Relaxed structures: Pm-3m NbO(100) on Fm-3m Al(100)

4 cells of NbO(100) on 9 of Al(100), with [001] along [011]; the film is strained by +0.2% and +0.2% in the plane and +0.0% along its normal. The learned potential PET-MAD placed the film on the substrate, for up to three pairs of terminations. DFT then relaxed up to 6 Å on each side of the interface, with the rest of the substrate held and the rest of the film rigid, and the same atoms of each slab alone.

The interface (54 Al, 36 Nb and 36 O atoms), relaxed in r2SCAN+rVV10:
126
Lattice="8.4381 0 0 0 8.4381 0 0 0 38.4" pbc="T T F"
Al 1.404 1.403 7.688
Al 4.217 1.403 7.688
Al 7.029 1.403 7.688
Al 1.404 4.216 7.688
Al 4.217 4.216 7.688
Al 7.029 4.216 7.688
Al 1.404 7.028 7.688
Al 4.217 7.028 7.688
Al 7.029 7.028 7.688
Al 2.81 2.811 9.718
Al 5.623 2.811 9.718
Al 8.435 2.811 9.718
Al 2.81 5.624 9.718
Al 5.623 5.624 9.718
Al 8.435 5.624 9.718
Al 2.81 8.436 9.718
Al 5.623 8.436 9.718
Al 8.435 8.436 9.718
Al 1.406 1.406 11.732
Al 4.219 1.406 11.732
Al 7.031 1.406 11.732
Al 1.406 4.219 11.732
Al 4.219 4.219 11.732
Al 7.031 4.219 11.732
Al 1.406 7.032 11.732
Al 4.219 7.032 11.732
Al 7.031 7.032 11.732
Al 0 2.82 13.713
Al 2.801 2.824 13.707
Al 5.636 2.824 13.707
Al 2.805 5.625 13.713
Al 5.632 5.625 13.713
Al 0 8.431 13.713
Al 2.801 8.427 13.708
Al 5.636 8.427 13.708
Al 0 5.625 13.762
Al 1.412 1.407 15.634
Al 4.219 1.407 15.631
Al 7.026 1.407 15.634
Al 4.219 4.214 15.634
Al 4.219 7.037 15.635
Al 1.391 4.235 15.735
Al 7.047 4.235 15.735
Al 1.391 7.017 15.735
Al 7.047 7.017 15.735
Al 2.834 0.023 17.585
Al 5.604 0.024 17.584
Al 0 0.076 17.622
Al 0 2.739 17.625
Al 2.835 2.792 17.584
Al 5.603 2.792 17.583
Al 2.888 5.626 17.623
Al 5.551 5.626 17.624
Al 0.002 5.63 18.129
Nb 4.221 3.624 19.95
Nb 2.013 1.413 19.952
Nb 6.431 1.413 19.951
Nb 4.221 7.643 19.953
Nb 0.002 3.583 20.2
Nb 2.051 5.632 20.2
Nb 6.392 5.632 20.2
Nb 0.002 7.681 20.2
O 2.096 3.538 20.342
O 6.347 3.539 20.339
O 2.095 7.725 20.34
O 6.348 7.725 20.342
Nb 4.222 1.414 22.11
Nb 0.003 1.413 22.21
O 2.109 1.415 22.165
O 6.335 1.411 22.165
O 4.219 3.526 22.165
Nb 4.222 5.633 22.21
O 4.223 7.739 22.165
O 0.003 3.524 22.279
Nb 0.003 5.633 22.306
O 2.111 5.63 22.278
O 6.332 5.632 22.278
O 0.001 7.74 22.278
Nb 2.129 1.412 24.272
Nb 6.312 1.412 24.272
Nb 0.002 3.498 24.345
O 2.116 3.518 24.28
Nb 4.221 3.503 24.272
O 6.327 3.518 24.281
Nb 2.135 5.631 24.345
Nb 6.307 5.631 24.345
O 2.116 7.745 24.281
O 6.327 7.744 24.28
Nb 0.002 7.764 24.344
Nb 4.221 7.758 24.272
Nb 0.005 1.416 26.34
Nb 4.224 1.416 26.34
Nb 0.005 5.635 26.34
Nb 4.224 5.635 26.34
O 2.113 1.406 26.411
O 6.332 1.406 26.411
O 4.215 3.526 26.412
O 8.434 3.526 26.412
O 2.113 5.625 26.411
O 6.332 5.625 26.411
O 4.215 7.745 26.412
O 8.434 7.745 26.412
O 2.113 3.521 28.438
O 6.332 3.521 28.438
O 2.113 7.74 28.438
O 6.332 7.74 28.438
Nb 2.109 1.412 28.604
Nb 6.328 1.412 28.604
Nb 0.005 3.499 28.604
Nb 4.224 3.499 28.604
Nb 2.109 5.631 28.604
Nb 6.328 5.631 28.604
Nb 0.005 7.718 28.604
Nb 4.224 7.718 28.604
Nb 0.006 1.42 30.494
Nb 4.225 1.42 30.494
Nb 0.006 5.639 30.494
Nb 4.225 5.639 30.494
O 2.108 1.407 30.622
O 6.328 1.407 30.622
O 0 3.519 30.624
O 4.219 3.519 30.624
O 2.108 5.627 30.622
O 6.328 5.627 30.622
O 0 7.738 30.624
O 4.219 7.738 30.624

The strained slab of Pm-3m NbO(100) alone (36 Nb and 36 O atoms), relaxed in r2SCAN+rVV10:
72
Lattice="8.4381 0 0 0 8.4381 0 0 0 25.6" pbc="T T F"
O 2.117 3.534 7.504
O 6.336 3.534 7.502
O 2.117 7.753 7.501
O 6.335 7.753 7.504
Nb 2.047 1.42 7.876
Nb 6.406 1.425 7.876
Nb 4.228 3.447 7.873
Nb 0.005 3.607 7.875
Nb 2.187 5.644 7.875
Nb 6.266 5.639 7.876
Nb 0.009 7.665 7.873
Nb 4.224 7.826 7.875
Nb 0.008 1.423 9.821
Nb 4.227 1.423 9.82
Nb 0.008 5.642 9.82
Nb 4.227 5.642 9.821
O 2.113 1.417 9.91
O 6.34 1.418 9.91
O 0.006 3.536 9.911
O 4.226 3.529 9.91
O 2.122 5.637 9.91
O 6.332 5.636 9.91
O 0.007 7.748 9.909
O 4.225 7.755 9.911
O 6.336 3.53 11.95
O 2.117 7.749 11.95
Nb 2.111 1.42 12.046
Nb 6.34 1.42 12.046
Nb 0.007 3.54 12.046
O 2.117 3.53 11.952
Nb 4.226 3.516 12.045
Nb 2.121 5.639 12.046
Nb 6.329 5.639 12.046
Nb 0.007 7.735 12.045
O 6.336 7.749 11.952
Nb 4.226 7.759 12.046
Nb 0.01 1.424 14.052
O 2.118 1.414 14.124
Nb 4.229 1.424 14.052
O 6.337 1.414 14.124
O 0.001 3.535 14.124
O 4.22 3.535 14.124
Nb 0.01 5.644 14.052
O 2.118 5.633 14.124
Nb 4.229 5.644 14.052
O 6.337 5.633 14.124
O 0.001 7.754 14.124
O 4.22 7.754 14.124
O 2.118 3.529 16.151
O 6.337 3.529 16.151
O 2.118 7.748 16.151
O 6.337 7.748 16.151
Nb 2.114 1.42 16.316
Nb 6.333 1.42 16.316
Nb 0.01 3.507 16.316
Nb 4.229 3.507 16.316
Nb 2.114 5.639 16.316
Nb 6.333 5.639 16.316
Nb 0.01 7.726 16.316
Nb 4.229 7.726 16.316
Nb 0.011 1.428 18.207
Nb 4.23 1.428 18.207
Nb 0.011 5.647 18.207
Nb 4.23 5.647 18.207
O 2.113 1.416 18.335
O 6.332 1.416 18.335
O 0.005 3.527 18.337
O 4.224 3.527 18.337
O 2.113 5.635 18.335
O 6.332 5.635 18.335
O 0.005 7.746 18.337
O 4.224 7.746 18.337
